Relaxed structures: amorphous SiO2/HfO2 with an oxide layer of 75% Ba and 25% Pa

Each slab has the added oxide between SiO2 below and HfO2 above. Learned potentials melted, quenched and relaxed it. DFT then relaxed only its middle, for up to 12 steps.

A slab (Ba6Hf24O107Pa2Si24), relaxed in r2SCAN:
163
Lattice="10.5 0 0 0 10.5 0 0 0 30" pbc="T T F"
O 0.847 8.879 5.248
O 0.932 1.259 5.464
O 0.265 6.257 5.575
O 2.784 7.264 5.591
Si 1.23 7.497 6.018
Si 0.783 10.255 6.099
O 1.045 3.868 6.169
O 8.918 4.305 6.237
O 5.348 8.243 6.201
O 4.71 5.647 6.328
Si 4.135 7.156 6.447
Si 10.377 4.962 6.482
Si 1.398 2.364 6.593
O 9.794 10.191 6.696
O 8.168 1.87 6.819
O 2.973 2.084 6.895
O 4.761 0.127 6.985
O 6.418 3.913 7.015
O 2.071 10.156 7.118
Si 7.937 3.423 7.192
O 7.31 9.97 7.2
Si 5.804 9.42 7.269
Si 8.584 0.428 7.443
Si 3.33 0.616 7.524
Si 5.347 4.935 7.644
O 1.03 7.616 7.648
O 0.608 2.029 7.974
O 10.328 5.417 8.044
O 3.703 7.353 8.006
O 4.253 4.157 8.553
O 5.888 6.121 8.666
O 8.192 3.64 8.766
Si 0.256 6.779 8.813
O 5.713 8.797 8.772
O 9.165 0.664 8.964
O 3.46 0.611 9.132
Si 4.938 7.411 9.063
Si 1.818 1.641 9.225
O 9.559 7.686 9.445
O 2.226 3.086 9.733
O 1.431 6.498 9.913
Si 3.672 3.77 10.015
O 1.035 0.763 10.296
Si 9.892 0.726 10.379
Si 8.462 3.442 10.37
O 4.084 7.39 10.436
O 4.534 2.648 10.756
Si 9.011 8.383 10.827
O 7.46 8.838 10.774
O 9.443 2.197 10.895
Si 2.72 6.535 10.92
O 9.068 4.818 10.957
O 3.355 5.014 10.998
O 7.065 3.042 11.052
O 9.779 9.803 11.154
O 6.04 0.59 11.413
Si 5.818 2.216 11.678
O 9.291 7.31 12.005
Si 6.651 9.656 11.958
O 2.349 7.191 12.31
Si 8.849 5.718 12.354
Ba 3.287 9.695 12.394
O 5.498 8.754 12.557
O 7.329 5.576 12.803
O 7.771 9.98 13.091
O 5.531 2.601 13.179
O 9.854 5.281 13.521
Ba 5.382 6.596 14.001
Ba 0.601 7.345 14.328
Ba 8.039 3.404 14.409
O 0.19 2.042 14.513
Ba 3.159 2.864 14.568
O 3.272 8.386 14.699
Si 7.983 9.862 14.688
O 4.407 0.409 14.821
O 9.599 10.022 14.881
O 7.171 0.627 15.33
O 7.433 8.469 15.314
Si 0.148 0.732 15.395
O 1.638 0.03 15.501
Si 5.624 1.038 15.728
O 3.503 5.095 15.769
O 5.559 2.61 15.919
O 7.288 5.457 15.949
Pa 3.338 9.434 16.369
Hf 7.877 7.072 16.723
O 9.808 7.282 16.722
O 10.149 1 16.931
O 1.865 7.749 16.942
O 4.621 7.736 17.01
O 5.214 0.25 17.119
Hf 3.152 6.253 17.239
Ba 5.825 4.102 17.965
O 1.677 5.586 18.527
O 7.015 6.801 18.516
Hf 0.331 7.75 18.456
O 1.401 9.685 18.577
O 3.95 2.297 18.828
O 1.326 2.607 18.894
O 9.397 9.232 18.891
O 3.929 9.404 18.946
Pa 0.044 0.825 18.966
O 9.295 2.791 18.979
O 9.61 6.041 19.029
O 4.234 6.076 18.972
Hf 5.136 0.711 19.136
Hf 5.387 7.86 19.341
O 6.683 1.869 19.38
Hf 0.191 4.307 19.365
O 6.5 9.63 19.384
O 1.587 7.64 20.184
O 6.972 4.439 20.253
Hf 2.788 2.539 20.442
Hf 8.073 6.096 20.446
Hf 2.572 9.425 20.448
Hf 7.995 2.748 20.521
Hf 2.847 5.881 20.503
Hf 8.13 9.285 20.52
O 1.502 0.715 20.64
O 9.024 0.712 20.823
O 1.533 4.302 20.808
O 6.763 7.629 20.849
O 4.094 0.71 20.936
O 4.009 4.203 20.965
O 9.398 4.331 21.009
O 4.038 7.749 20.959
O 9.329 7.735 21.028
O 2.89 2.496 22.612
O 8.137 2.494 22.608
O 2.885 5.987 22.614
O 8.135 5.987 22.616
O 2.889 9.486 22.615
O 8.137 9.484 22.614
O 0.163 2.49 22.809
O 5.414 2.489 22.804
O 0.161 5.989 22.817
O 5.412 5.988 22.811
O 0.163 9.487 22.812
O 5.413 9.488 22.809
Hf 4.301 0.739 23.098
Hf 9.551 0.739 23.096
Hf 4.297 4.238 23.097
Hf 9.548 4.238 23.101
Hf 4.298 7.736 23.098
Hf 9.548 7.738 23.104
Hf 1.635 2.489 24.196
Hf 6.885 2.489 24.193
Hf 1.634 5.987 24.201
Hf 6.883 5.987 24.199
Hf 1.634 9.487 24.199
Hf 6.883 9.487 24.197
O 0.488 0.739 24.622
O 2.928 0.741 24.568
O 5.738 0.74 24.622
O 8.177 0.741 24.563
O 0.485 4.237 24.628
O 2.926 4.238 24.57
O 5.735 4.237 24.622
O 8.177 4.237 24.573
O 0.485 7.74 24.632
O 2.925 7.737 24.569
O 5.735 7.739 24.625
O 8.175 7.738 24.574
